Relaxed structures: Hf5NbRu6

One point defect at a time was put into Hf5NbRu6: Ru vacancy (next to 6 Hf and 2 Nb); Hf vacancy (site 2 of 3). The perfect cell has 24 atoms. Its lattice was held, and the atoms relaxed.

Hf5NbRu6 (Immm), relaxed in PBEsol:
{"group": "Immm", "cell": {"a": 4.523, "b": 6.39, "c": 13.555}, "sites": [["Hf", "2a", 0, 0, 0], ["Hf", "4i", 0, 0, 0.3341], ["Hf", "4j", 0, 0.5, 0.3331], ["Nb", "2d", 0, 0.5, 0], ["Ru", "4h", 0, 0.247, 0.5], ["Ru", "8l", 0, 0.2516, 0.1651]]}

A neutral Ru vacancy (next to 6 Hf and 2 Nb) in Hf5NbRu6 (Immm), 24-atom cell, relaxed in r2SCAN:
23
Lattice="-2.2764 -3.2152 -6.8233 2.2764 3.2152 -6.8233 4.5527 -6.4304 0" pbc="T T T"
Ru 4.555 -4.811 -11.411
Hf 2.277 -3.176 -11.448
Ru -0.011 -1.634 -11.383
Ru 2.288 -4.831 -9.092
Hf 0.008 -3.235 -9.07
Hf 4.545 -3.204 -9.094
Ru 2.272 -1.599 -9.08
Hf 0 -0.001 -9.099
Nb 2.26 -6.42 -6.823
Ru 4.552 -4.837 -6.823
Hf -2.226 -3.261 -6.823
Hf 2.225 -3.262 -6.823
Ru 4.546 -1.596 -6.823
Ru 0.006 -1.546 -6.823
Nb 2.296 0.012 -6.823
Ru 2.288 -4.831 -4.554
Hf 0.008 -3.235 -4.577
Hf 4.545 -3.204 -4.552
Ru 2.272 -1.599 -4.567
Hf 0 -0.001 -4.547
Ru -0.011 -1.634 -2.263
Ru 4.555 -4.811 -2.236
Hf 2.277 -3.176 -2.199

A neutral Ru vacancy (next to 6 Hf and 2 Nb) in Hf5NbRu6 (Immm), 24-atom cell, relaxed in PBEsol:
23
Lattice="-2.2617 -3.195 -6.7773 2.2617 3.195 -6.7773 4.5235 -6.3899 0" pbc="T T T"
Hf 2.263 -3.154 -11.374
Ru 4.526 -4.781 -11.335
Ru -0.012 -1.623 -11.304
Ru 2.274 -4.799 -9.035
Hf 0.008 -3.214 -9.01
Hf 4.515 -3.183 -9.033
Ru 2.258 -1.589 -9.018
Hf 0 0 -9.039
Nb 2.249 -6.384 -6.777
Ru 4.522 -4.806 -6.777
Hf -2.211 -3.241 -6.777
Hf 2.211 -3.244 -6.777
Ru 4.517 -1.591 -6.777
Ru 0.007 -1.535 -6.777
Nb 2.278 0.009 -6.777
Ru 2.274 -4.799 -4.52
Hf 0.008 -3.214 -4.544
Hf 4.515 -3.183 -4.521
Ru 2.258 -1.589 -4.537
Hf 0 0 -4.516
Ru -0.012 -1.623 -2.25
Ru 4.526 -4.781 -2.219
Hf 2.263 -3.154 -2.18

A neutral Hf vacancy (site 2 of 3) in Hf5NbRu6 (Immm), 24-atom cell, relaxed in r2SCAN:
23
Lattice="-2.2764 -3.2152 -6.8233 2.2764 3.2152 -6.8233 4.5527 -6.4304 0" pbc="T T T"
Hf 0 0 -13.612
Ru 4.553 -4.814 -11.393
Hf 2.276 -3.215 -11.359
Ru -0.001 -1.616 -11.393
Ru 2.32 -4.823 -9.056
Hf -0.018 -3.324 -9.1
Hf 4.57 -3.107 -9.1
Ru 2.233 -1.608 -9.056
Hf 0 0 -9.097
Nb 2.185 -6.428 -6.908
Nb 2.367 -0.002 -6.908
Ru -0.008 -4.847 -6.793
Ru 4.558 -4.845 -6.821
Hf 2.276 -3.215 -6.836
Ru -0.005 -1.585 -6.821
Ru 4.561 -1.584 -6.793
Ru 2.278 -4.881 -4.638
Ru 2.274 -1.549 -4.638
Hf 0 0 -4.587
Hf 0.09 -3.217 -4.467
Hf 4.463 -3.213 -4.467
Ru 4.599 -4.829 -2.236
Ru -0.046 -1.601 -2.236

A neutral Hf vacancy (site 2 of 3) in Hf5NbRu6 (Immm), 24-atom cell, relaxed in PBEsol:
23
Lattice="-2.2617 -3.195 -6.7773 2.2617 3.195 -6.7773 4.5235 -6.3899 0" pbc="T T T"
Hf 0 0 -13.523
Ru 4.524 -4.783 -11.316
Hf 2.262 -3.195 -11.285
Ru 0 -1.607 -11.316
Ru 2.297 -4.796 -8.996
Hf -0.016 -3.301 -9.038
Hf 4.539 -3.089 -9.038
Ru 2.226 -1.594 -8.996
Hf 0 0 -9.033
Nb 2.176 -6.389 -6.858
Nb 2.348 -0.001 -6.858
Ru -0.007 -4.82 -6.755
Ru 4.528 -4.814 -6.776
Hf 2.262 -3.195 -6.789
Ru -0.005 -1.576 -6.776
Ru 4.531 -1.57 -6.755
Ru 2.264 -4.845 -4.599
Ru 2.26 -1.545 -4.599
Hf 0 0 -4.553
Hf 0.085 -3.197 -4.439
Hf 4.439 -3.193 -4.439
Ru 4.562 -4.795 -2.223
Ru -0.039 -1.595 -2.223
